Relaxed structures: Fm-3m HfC(100) on Fd-3m C(100)

5 cells of HfC(100) on 8 of C(100), with [031] along [001]; the film is strained by −2.8% and −2.8% in the plane and +1.1% along its normal. The learned potential PET-MAD placed the film on the substrate, for up to three pairs of terminations. DFT then relaxed up to 6 Å on each side of the interface, with the rest of the substrate held and the rest of the film rigid, and the same atoms of each slab alone.

The interface (153 C, 16 H and 25 Hf atoms), relaxed in r2SCAN+rVV10:
194
Lattice="5.0329 5.0329 0 -5.0329 5.0329 0 0 0 40.32" pbc="T T F"
H -0.246 1.26 7.361
H -2.762 3.776 7.361
H -0.246 3.776 7.361
H 2.271 3.776 7.361
H -2.762 6.293 7.361
H -0.246 6.293 7.361
H 2.271 6.293 7.361
H -0.246 8.809 7.361
H 1.155 1.256 8.126
H -1.362 3.772 8.126
H 1.155 3.772 8.126
H 3.671 3.772 8.126
H -1.362 6.288 8.126
H 1.155 6.288 8.126
H 3.671 6.288 8.126
H 1.154 8.805 8.126
C 0.149 1.259 8.378
C -2.368 3.776 8.378
C 0.149 3.776 8.378
C 2.665 3.776 8.378
C -2.368 6.292 8.378
C 0.148 6.292 8.378
C 2.665 6.292 8.378
C 0.148 8.808 8.378
C -0.005 2.517 9.213
C 2.511 2.517 9.213
C -2.522 5.034 9.213
C -0.005 5.034 9.213
C 2.511 5.034 9.213
C 5.028 5.034 9.213
C -0.005 7.55 9.213
C 2.511 7.55 9.213
C -1.26 2.517 10.112
C 1.257 2.517 10.112
C -3.776 5.033 10.112
C -1.26 5.033 10.112
C 1.256 5.033 10.112
C 3.773 5.033 10.112
C -1.26 7.55 10.112
C 1.256 7.55 10.112
C -1.258 1.258 10.995
C 1.259 1.258 10.995
C -3.774 3.775 10.995
C -1.258 3.775 10.995
C 1.259 3.775 10.995
C 3.775 3.774 10.995
C -1.258 6.291 10.995
C 1.259 6.291 10.995
C 0 1.258 11.883
C -2.517 3.774 11.883
C 0 3.774 11.883
C 2.516 3.774 11.883
C -2.517 6.291 11.883
C 0 6.291 11.883
C 2.516 6.291 11.883
C 0 8.807 11.883
C 0 0 12.769
C -2.517 2.517 12.769
C 0 2.517 12.769
C 2.517 2.517 12.769
C -2.517 5.033 12.769
C 0 5.033 12.769
C 2.517 5.033 12.769
C 0 7.549 12.769
C -1.258 2.517 13.659
C 1.258 2.517 13.659
C -3.775 5.033 13.659
C -1.258 5.033 13.659
C 1.258 5.033 13.659
C 3.775 5.033 13.659
C -1.258 7.549 13.659
C 1.258 7.549 13.659
C -1.258 1.258 14.548
C 1.258 1.258 14.548
C -3.775 3.775 14.548
C -1.258 3.775 14.548
C 1.258 3.775 14.548
C 3.775 3.775 14.548
C -1.258 6.291 14.548
C 1.258 6.291 14.548
C 0 1.258 15.438
C -2.517 3.775 15.438
C 0 3.775 15.438
C 2.517 3.775 15.438
C -2.517 6.291 15.438
C 0 6.291 15.438
C 2.517 6.291 15.438
C 0 8.808 15.438
C 0 0 16.328
C -2.517 2.517 16.328
C 0 2.517 16.328
C 2.517 2.517 16.328
C -2.517 5.033 16.328
C 0 5.033 16.328
C 2.517 5.033 16.328
C 0 7.549 16.328
C -1.258 2.517 17.217
C 1.258 2.517 17.217
C -3.775 5.033 17.217
C -1.258 5.033 17.217
C 1.258 5.033 17.217
C 3.775 5.033 17.217
C -1.258 7.549 17.217
C 1.258 7.549 17.217
C -3.764 3.771 18.105
C -1.268 3.778 18.106
C 1.266 3.779 18.101
C 3.763 3.771 18.102
C -3.764 6.289 18.105
C -1.268 6.292 18.113
C 1.264 6.29 18.113
C 3.766 6.293 18.105
C 0.001 1.258 18.938
C -0.003 3.784 18.939
C 0.002 8.799 18.936
C 2.514 3.777 19.043
C -0.002 6.291 18.966
C -2.516 3.773 19.059
C -2.514 6.287 19.058
C 2.512 6.293 19.054
C 0.005 2.536 19.768
C -0.008 5.027 19.813
C 0.005 7.557 19.811
C -0.006 10.046 19.767
C -2.508 2.524 20
C -2.526 5.022 20.002
C 2.513 5.039 19.973
C -2.512 7.547 19.97
C -1.149 2.514 20.78
C 1.182 2.532 20.769
C -3.886 5.036 20.78
C 1.171 5.018 20.785
C 3.853 5.017 20.771
C -1.172 7.565 20.785
C -1.183 5.006 20.857
C 1.181 7.575 20.855
C -0.737 1.249 21.473
C 0.738 1.268 21.473
C 0.864 3.766 21.566
C -0.801 6.3 21.605
C 0.8 6.283 21.605
C -0.864 8.815 21.566
C -0.745 3.707 21.694
C 0.745 8.874 21.693
C -0.001 6.291 22.957
C -1.049 3.305 23.304
C -3.987 4.245 23.305
Hf -2.062 5.314 23.629
Hf 2.059 7.269 23.628
Hf 1.067 4.242 23.706
Hf -1.07 8.341 23.707
Hf -0.002 1.258 23.756
C 2.026 2.269 23.788
C 3.004 5.281 23.788
C -1.991 5.278 25.889
C 1.988 7.305 25.889
C -0.002 1.258 26.007
Hf 2.005 2.25 26.036
Hf -4.039 4.253 26.05
C 0.972 4.278 26.002
Hf 3.025 5.3 26.036
C -0.975 8.305 26.002
Hf -0.997 3.296 26.05
Hf -0.002 6.291 26.134
Hf -0.001 1.258 28.353
C 2.012 2.265 28.353
C -1.008 3.272 28.353
C -4.028 4.278 28.353
Hf 1.005 4.278 28.353
Hf -2.015 5.285 28.353
C 3.018 5.285 28.353
C -0.001 6.291 28.353
Hf 2.012 7.298 28.353
Hf -1.008 8.305 28.353
Hf 2.012 2.266 30.649
Hf -1.008 3.273 30.649
Hf -4.027 4.279 30.649
Hf 3.019 5.286 30.649
Hf -0.001 6.293 30.649
C -0.004 1.258 30.712
C 1.003 4.277 30.712
C -2.017 5.284 30.712
C 2.01 7.297 30.712
C -1.01 8.304 30.712
Hf -0.003 1.258 32.934
Hf 1.004 4.278 32.934
Hf -2.016 5.285 32.934
Hf 2.01 7.298 32.934
Hf -1.009 8.305 32.934
C 2.011 2.264 33.028
C -1.009 3.271 33.028
C -4.029 4.277 33.028
C 3.017 5.284 33.028
C -0.002 6.29 33.028

The strained slab of Fm-3m HfC(100) alone (25 C and 25 Hf atoms), relaxed in r2SCAN+rVV10:
50
Lattice="5.0329 5.0329 0 -5.0329 5.0329 0 0 0 22.4" pbc="T T F"
C 2.005 2.266 6.541
C -1.015 3.273 6.541
C -4.035 4.279 6.54
C 3.011 5.286 6.54
C -0.008 6.292 6.54
Hf -0.008 1.259 6.589
Hf 0.998 4.279 6.589
Hf -2.022 5.286 6.589
Hf 2.005 7.299 6.589
Hf -1.015 8.305 6.589
C -0.008 1.259 8.854
Hf 2.005 2.266 8.872
Hf -1.015 3.273 8.872
Hf -4.035 4.279 8.872
C 0.998 4.279 8.854
C -2.021 5.286 8.854
Hf 3.011 5.286 8.872
Hf -0.008 6.292 8.872
C 2.005 7.299 8.854
C -1.015 8.306 8.854
Hf -0.008 1.26 11.2
C 2.005 2.266 11.2
C -1.015 3.273 11.2
C -4.035 4.279 11.2
Hf 0.998 4.279 11.2
Hf -2.021 5.286 11.2
C 3.012 5.286 11.2
C -0.008 6.292 11.2
Hf 2.005 7.299 11.2
Hf -1.015 8.306 11.2
Hf 2.006 2.267 13.496
Hf -1.014 3.274 13.496
Hf -4.034 4.28 13.496
Hf 3.012 5.287 13.496
Hf -0.008 6.294 13.496
C -0.01 1.259 13.559
C 0.996 4.278 13.559
C -2.023 5.285 13.559
C 2.003 7.298 13.559
C -1.017 8.305 13.559
Hf -0.009 1.26 15.781
Hf 0.997 4.279 15.781
Hf -2.023 5.286 15.781
Hf 2.004 7.299 15.781
Hf -1.016 8.306 15.781
C 2.004 2.265 15.875
C -1.016 3.272 15.875
C -4.035 4.278 15.875
C 3.011 5.285 15.875
C -0.009 6.291 15.875
